Relaxed structures: P4/mmm TiAl(101) on P42/mnm SnO2(100)

6 cells of TiAl(101) on 5 of SnO2(100), with [10-1] along [010]; the film is strained by −3.7% and −4.8% in the plane and +1.8% along its normal. The learned potential PET-MAD placed the film on the substrate, for up to three pairs of terminations. DFT then relaxed up to 6 Å on each side of the interface, with the rest of the substrate held and the rest of the film rigid, and the same atoms of each slab alone.

The interface (30 Al, 80 O, 40 Sn and 30 Ti atoms), relaxed in r2SCAN+rVV10:
180
Lattice="0 4.7519 0 -16.0241 0 0 0 0 43.2" pbc="T T F"
O -12.82 1.725 6.623
O -9.615 1.725 6.623
O -6.41 1.725 6.623
O -3.206 1.725 6.623
O -0.001 1.725 6.623
Sn -14.423 2.321 7.657
Sn -11.218 2.321 7.657
Sn -8.013 2.321 7.657
Sn -4.808 2.321 7.657
Sn -1.603 2.321 7.657
O -12.819 3.425 8.517
O -9.614 3.425 8.517
O -6.41 3.425 8.517
O -3.205 3.425 8.517
O 0 3.425 8.517
O -14.423 0.973 9.175
O -11.218 0.973 9.175
O -8.013 0.973 9.175
O -4.809 0.973 9.175
O -1.604 0.973 9.175
Sn -12.821 0.005 10.059
Sn -9.616 0.005 10.059
Sn -6.411 0.005 10.059
Sn -3.206 0.005 10.059
Sn -0.001 0.005 10.059
O -14.423 3.822 10.967
O -11.218 3.822 10.967
O -8.013 3.822 10.967
O -4.809 3.822 10.967
O -1.604 3.822 10.967
O -12.819 1.451 11.518
O -9.614 1.451 11.518
O -6.41 1.451 11.518
O -3.205 1.451 11.518
O 0 1.451 11.518
Sn -14.422 2.376 12.431
Sn -11.217 2.376 12.431
Sn -8.012 2.376 12.431
Sn -4.807 2.376 12.431
Sn -1.602 2.376 12.431
O -12.819 3.3 13.355
O -9.614 3.3 13.355
O -6.41 3.3 13.355
O -3.205 3.3 13.355
O 0 3.3 13.355
O -14.422 0.923 13.884
O -11.217 0.923 13.884
O -8.012 0.923 13.884
O -4.807 0.923 13.884
O -1.602 0.923 13.884
Sn -12.819 0 14.807
Sn -9.614 0 14.807
Sn -6.41 0 14.807
Sn -3.205 0 14.807
Sn 0 0 14.807
O -14.422 3.828 15.731
O -11.217 3.828 15.731
O -8.012 3.828 15.731
O -4.807 3.828 15.731
O -1.602 3.828 15.731
O -12.819 1.452 16.259
O -9.614 1.452 16.259
O -6.41 1.452 16.259
O -3.205 1.452 16.259
O 0 1.452 16.259
Sn -14.422 2.376 17.183
Sn -11.217 2.376 17.183
Sn -8.012 2.376 17.183
Sn -4.807 2.376 17.183
Sn -1.602 2.376 17.183
O -12.819 3.3 18.107
O -9.614 3.3 18.107
O -6.41 3.3 18.107
O -3.205 3.3 18.107
O 0 3.3 18.107
O -14.422 0.923 18.636
O -11.217 0.923 18.636
O -8.012 0.923 18.636
O -4.807 0.923 18.636
O -1.602 0.923 18.636
Sn -12.819 0 19.559
Sn -9.614 0 19.559
Sn -6.41 0 19.559
Sn -3.205 0 19.559
Sn 0 0 19.559
O -14.432 3.847 20.515
O -11.221 3.848 20.494
O -4.803 3.848 20.494
O -1.592 3.847 20.515
O -8.012 3.851 20.492
O -12.838 1.463 20.995
O -9.615 1.477 20.958
O -6.41 1.477 20.958
O -3.187 1.462 20.996
O 0 1.46 21.042
Sn -11.215 2.364 21.892
Sn -8.012 2.371 21.89
Sn -4.81 2.364 21.892
Sn -14.426 2.383 21.951
Sn -1.599 2.383 21.951
O -12.81 3.244 22.893
O -9.614 3.243 22.873
O -6.411 3.243 22.873
O -3.215 3.245 22.892
O -0.001 3.253 23.019
O -11.182 0.885 23.301
O -8.013 0.881 23.281
O -4.843 0.886 23.302
O -14.384 0.887 23.392
O -1.641 0.888 23.394
Sn -9.588 0.005 24.286
Sn -6.439 0.005 24.286
Sn -12.748 4.751 24.307
Sn -3.278 4.75 24.307
Sn 0 0.133 24.383
O -10.76 2.019 26.149
O -13.56 1.994 26.164
O -8.019 2.013 26.164
O -5.279 2.019 26.15
O -2.479 1.995 26.166
Ti -12.126 1.073 27.108
Ti -9.386 1.074 27.148
Ti -6.654 1.074 27.15
Ti -3.914 1.074 27.11
Al -13.435 3.44 27.303
Al -10.737 3.444 27.32
Al -8.02 3.446 27.326
Al -5.303 3.445 27.321
Al -2.605 3.441 27.305
Ti -14.745 1.055 27.378
Ti -1.295 1.056 27.38
Al -0.008 3.458 27.475
Al -13.357 0.194 29.636
Al -10.7 0.193 29.596
Al -8.02 0.201 29.6
Al -5.34 0.193 29.596
Al -2.683 0.194 29.636
Ti -12.044 2.557 29.626
Ti -9.368 2.579 29.635
Ti -6.672 2.58 29.636
Ti -3.996 2.557 29.627
Al -0.008 0.211 29.703
Ti -14.698 2.597 29.718
Ti -1.342 2.597 29.718
Al -13.361 1.776 32.005
Al -10.691 1.776 32.005
Al -8.02 1.776 32.005
Al -5.349 1.776 32.005
Al -2.679 1.776 32.005
Al -0.008 1.776 32.005
Ti -14.697 4.152 32.005
Ti -12.026 4.152 32.005
Ti -9.355 4.152 32.005
Ti -6.685 4.152 32.005
Ti -4.014 4.152 32.005
Ti -1.343 4.152 32.005
Ti -14.697 0.959 34.336
Ti -12.027 0.959 34.336
Ti -9.356 0.959 34.336
Ti -6.685 0.959 34.336
Ti -4.014 0.959 34.336
Ti -1.344 0.959 34.336
Al -13.361 3.336 34.347
Al -10.69 3.336 34.347
Al -8.02 3.336 34.347
Al -5.349 3.336 34.347
Al -2.678 3.336 34.347
Al -0.008 3.336 34.347
Ti -14.696 2.535 36.653
Ti -12.025 2.535 36.653
Ti -9.354 2.535 36.653
Ti -6.684 2.535 36.653
Ti -4.013 2.535 36.653
Ti -1.342 2.535 36.653
Al -13.361 0.146 36.809
Al -10.69 0.146 36.809
Al -8.02 0.146 36.809
Al -5.349 0.146 36.809
Al -2.678 0.146 36.809
Al -0.008 0.146 36.809

The strained slab of P4/mmm TiAl(101) alone (30 Al and 30 Ti atoms), relaxed in r2SCAN+rVV10:
60
Lattice="0 4.7519 0 -16.0241 0 0 0 0 23.04" pbc="T T F"
Al -13.364 3.437 6.708
Al -10.693 3.437 6.707
Al -8.023 3.436 6.707
Al -5.352 3.436 6.707
Al -2.681 3.436 6.707
Al -0.011 3.436 6.706
Ti -14.7 1.054 6.895
Ti -12.028 1.054 6.895
Ti -9.358 1.054 6.895
Ti -6.687 1.054 6.895
Ti -4.016 1.054 6.895
Ti -1.345 1.054 6.896
Al -13.364 0.259 9.176
Al -10.693 0.259 9.176
Al -8.023 0.259 9.177
Al -5.352 0.259 9.176
Al -2.681 0.259 9.177
Al -0.01 0.259 9.177
Ti -14.7 2.647 9.176
Ti -12.029 2.647 9.176
Ti -9.358 2.647 9.176
Ti -6.687 2.647 9.176
Ti -4.017 2.648 9.176
Ti -1.346 2.648 9.176
Al -13.364 1.827 11.524
Al -10.694 1.827 11.524
Al -8.023 1.827 11.524
Al -5.352 1.827 11.524
Al -2.682 1.827 11.524
Al -0.011 1.827 11.524
Ti -14.7 4.203 11.524
Ti -12.029 4.203 11.524
Ti -9.358 4.203 11.524
Ti -6.688 4.203 11.524
Ti -4.017 4.203 11.524
Ti -1.346 4.203 11.524
Ti -14.7 1.01 13.854
Ti -12.029 1.01 13.854
Ti -9.359 1.01 13.854
Ti -6.688 1.01 13.854
Ti -4.017 1.01 13.854
Ti -1.347 1.01 13.854
Al -13.364 3.387 13.865
Al -10.693 3.387 13.865
Al -8.022 3.387 13.865
Al -5.352 3.387 13.865
Al -2.681 3.387 13.865
Al -0.01 3.387 13.865
Ti -14.698 2.586 16.171
Ti -12.028 2.586 16.171
Ti -9.357 2.586 16.171
Ti -6.686 2.586 16.171
Ti -4.016 2.586 16.171
Ti -1.345 2.586 16.171
Al -13.364 0.197 16.327
Al -10.693 0.197 16.327
Al -8.022 0.197 16.327
Al -5.352 0.197 16.327
Al -2.681 0.197 16.327
Al -0.01 0.197 16.327
